Relaxed structures from a DFT study of these cases:
- MoO2Cl2 adsorbed on a full inhibitor layer of (dimethylamino)trimethylsilane (bound by SiMe3(NMe2) → SiC3H9* + C2H6N*; 1.3 per nm²) on bare C54-TiSi2(001)
- MoO2Cl2 adsorbed on a full inhibitor layer of (dimethylamino)trimethylsilane (bound by SiMe3(NMe2) → SiC3H9* + C2H6N*; 1.3 per nm²), less one molecule per cell, on bare C54-TiSi2(001)
- the reaction MoO2Cl2 → MoO2Cl* + Cl* at a full inhibitor layer of (dimethylamino)trimethylsilane (bound by SiMe3(NMe2) → SiC3H9* + C2H6N*; 1.3 per nm²), less one molecule per cell, on bare C54-TiSi2(001)

They can include metastable forms and reference structures, such as a clean host or a free molecule. Learned potentials proposed many of the starting structures, and made any amorphous part.

A slab (C5Cl2H15MoNO2Si65Ti32), relaxed in r2SCAN+rVV10 with the first 48 atoms held:
123
Lattice="12.5473 0 0 -1.763 12.492 0 0 0 22.5" pbc="T T F"
Si 4.962 0.254 6
Ti 2.242 0.781 6
Si 12.07 1.307 6
Si 9.447 1.816 6
Ti 6.727 2.342 6
Si 4.008 2.869 6
Si 1.384 3.377 6
Ti 11.212 3.904 6
Si 8.493 4.43 6
Si 5.869 4.939 6
Ti 3.15 5.465 6
Si 0.43 5.992 6
Si 10.354 6.5 6
Ti 7.634 7.027 6
Si 4.915 7.553 6
Si 2.292 8.062 6
Ti -0.428 8.588 6
Si 9.4 9.115 6
Si 6.776 9.623 6
Ti 4.057 10.15 6
Si 1.338 10.676 6
Si -1.286 11.184 6
Ti 8.542 11.711 6
Si 5.822 12.238 6
Ti 0 0 8.127
Si 9.828 0.527 8.127
Si 7.204 1.035 8.127
Ti 4.485 1.562 8.127
Si 1.765 2.088 8.127
Si 11.689 2.596 8.127
Ti 8.97 3.123 8.127
Si 6.25 3.65 8.127
Si 3.627 4.158 8.127
Ti 0.907 4.684 8.127
Si 10.735 5.211 8.127
Si 8.112 5.719 8.127
Ti 5.392 6.246 8.127
Si 2.673 6.773 8.127
Si 0.049 7.281 8.127
Ti 9.877 7.808 8.127
Si 7.158 8.334 8.127
Si 4.534 8.842 8.127
Ti 1.815 9.369 8.127
Si -0.905 9.896 8.127
Si 9.019 10.404 8.127
Ti 6.299 10.931 8.127
Si 3.58 11.457 8.127
Si 0.956 11.965 8.127
Si 5.392 2.608 10.242
Si 4.479 5.21 10.239
Ti 11.658 6.233 10.204
Si 5.435 9.789 10.249
Ti 0.006 10.941 10.24
Si 7.219 11.988 10.221
Ti 6.276 0.021 10.288
Si 3.543 0.526 10.305
Si 0.934 1.031 10.312
Ti 10.769 1.58 10.34
Si 8.044 2.088 10.299
Ti 2.691 3.124 10.296
Si -0.025 3.659 10.33
Si 9.93 4.14 10.278
Ti 7.199 4.679 10.32
Si 1.825 5.735 10.297
Si 8.945 6.765 10.274
Si 6.334 7.285 10.307
Ti 3.598 7.794 10.29
Si 0.862 8.341 10.284
Si 10.822 8.82 10.291
Ti 8.142 9.317 10.35
Si 2.679 10.527 10.26
Si 9.88 11.456 10.28
Si 2.95 9.203 12.225
Si 7.526 10.786 12.235
Si 4.994 11.075 12.22
Si 5.766 1.491 12.32
Si 4.134 6.331 12.315
Si 11.243 7.467 12.316
Si 11.218 0.132 12.365
Ti 8.433 0.677 12.434
Si 3.217 1.764 12.401
Si 7.734 3.272 12.436
Ti 4.947 3.911 12.367
Si 2.201 4.542 12.391
Si -0.437 5.028 12.4
Ti 9.436 5.462 12.367
Si 6.703 6.103 12.42
Si 0.397 9.602 12.369
Si -0.489 12.214 12.383
Ti 0.509 2.351 12.512
Ti 1.379 7.085 12.498
Ti 10.314 10.135 12.497
Si 10.234 2.828 12.594
Si 8.738 7.995 12.627
Ti 5.745 8.638 12.614
Ti 2.242 11.653 12.676
N 9.294 8.974 14.182
Mo 3.994 10.125 14.242
O 5.453 8.864 14.435
H 0.875 3.259 14.546
H 7.618 10.289 14.454
O 2.538 11.367 14.483
H 0.68 1.464 14.709
H 10.882 7.621 14.663
Cl 2.467 8.107 14.722
Cl 5.507 12.107 14.731
Si 10.928 2.604 14.858
C 0.28 2.448 15.007
C 8.341 9.715 15.034
H 10.858 5.085 15.249
C 10.144 8.254 15.155
H 10.478 0.211 15.43
C 10.412 4.199 15.709
H 9.322 4.3 15.672
H 7.766 9.029 15.663
H 8.891 10.412 15.674
H 9.525 7.623 15.805
H 10.68 8.975 15.779
C 10.251 1.182 15.874
H 9.167 1.253 15.979
H 0.535 2.532 16.067
H 10.704 4.18 16.763
H 10.687 1.21 16.878

A slab (C5Cl2H15MoNO2Si65Ti32), relaxed in r2SCAN+rVV10 with the first 48 atoms held:
123
Lattice="12.5473 0 0 -1.763 12.492 0 0 0 22.5" pbc="T T F"
Si 4.962 0.254 6
Ti 2.242 0.781 6
Si 12.07 1.307 6
Si 9.447 1.816 6
Ti 6.727 2.342 6
Si 4.008 2.869 6
Si 1.384 3.377 6
Ti 11.212 3.904 6
Si 8.493 4.43 6
Si 5.869 4.939 6
Ti 3.15 5.465 6
Si 0.43 5.992 6
Si 10.354 6.5 6
Ti 7.634 7.027 6
Si 4.915 7.553 6
Si 2.292 8.062 6
Ti -0.428 8.588 6
Si 9.4 9.115 6
Si 6.776 9.623 6
Ti 4.057 10.15 6
Si 1.338 10.676 6
Si -1.286 11.184 6
Ti 8.542 11.711 6
Si 5.822 12.238 6
Ti 0 0 8.127
Si 9.828 0.527 8.127
Si 7.204 1.035 8.127
Ti 4.485 1.562 8.127
Si 1.765 2.088 8.127
Si 11.689 2.596 8.127
Ti 8.97 3.123 8.127
Si 6.25 3.65 8.127
Si 3.627 4.158 8.127
Ti 0.907 4.684 8.127
Si 10.735 5.211 8.127
Si 8.112 5.719 8.127
Ti 5.392 6.246 8.127
Si 2.673 6.773 8.127
Si 0.049 7.281 8.127
Ti 9.877 7.808 8.127
Si 7.158 8.334 8.127
Si 4.534 8.842 8.127
Ti 1.815 9.369 8.127
Si -0.905 9.896 8.127
Si 9.019 10.404 8.127
Ti 6.299 10.931 8.127
Si 3.58 11.457 8.127
Si 0.956 11.965 8.127
Si 3.566 0.505 10.245
Ti -0.857 6.245 10.222
Ti 0.048 10.922 10.227
Si 7.218 11.973 10.228
Si 0.927 0.993 10.325
Si 8.048 2.085 10.257
Si 5.404 2.605 10.3
Ti 2.68 3.125 10.329
Si -0.028 3.666 10.322
Si 9.913 4.161 10.305
Ti 7.193 4.664 10.318
Si 4.475 5.189 10.277
Si 1.829 5.733 10.258
Si 8.961 6.729 10.27
Si 6.298 7.329 10.296
Ti 3.58 7.82 10.285
Si 0.888 8.37 10.287
Si 10.84 8.844 10.278
Ti 8.108 9.366 10.281
Si 5.373 9.873 10.295
Si 2.765 10.406 10.262
Si 9.887 11.413 10.279
Ti 4.518 12.472 10.281
Ti 10.775 1.576 10.369
Si 3.185 1.645 12.329
Si 6.583 6.049 12.332
Si 4.045 6.369 12.346
Si 11.26 7.525 12.341
Si 8.727 8.039 12.325
Si 7.565 10.824 12.275
Si 11.304 0.082 12.351
Ti 8.484 0.741 12.369
Si 5.795 1.359 12.37
Si 7.747 3.208 12.352
Si 2.088 4.588 12.375
Si -0.508 4.97 12.397
Ti 1.363 7.064 12.395
Si 3.027 9.219 12.359
Si 0.451 9.685 12.421
Si 4.997 11.084 12.4
Ti 2.294 11.72 12.407
Si -0.41 12.087 12.444
Ti 0.438 2.296 12.478
Ti 10.319 10.074 12.53
Si 10.319 2.933 12.58
Ti 4.919 3.906 12.568
Ti 9.355 5.525 12.585
Ti 5.879 8.537 12.63
O 8.658 5.553 14.335
Mo 7.795 7.234 14.379
O 6.115 8.152 14.413
H 1.175 2.393 14.492
N 9.229 8.986 14.455
H 7.646 10.385 14.748
Si 11.061 2.56 14.838
Cl 4.898 3.849 14.833
H 10.854 7.668 14.864
H 9.839 0.359 14.962
H 0.436 0.885 15.089
C 0.328 1.97 15.078
C 10.416 8.59 15.249
H 11.18 9.381 15.198
C 8.579 10.075 15.22
H 9.257 10.938 15.265
H 11.637 4.883 15.523
C 9.907 1.266 15.572
H 8.908 1.709 15.646
C 10.949 4.11 15.875
H 9.945 4.532 15.887
H 0.587 2.347 16.072
H 8.351 9.751 16.239
H 10.141 8.431 16.294
H 10.204 0.959 16.579
Cl 7.861 7.214 16.762
H 11.234 3.849 16.9
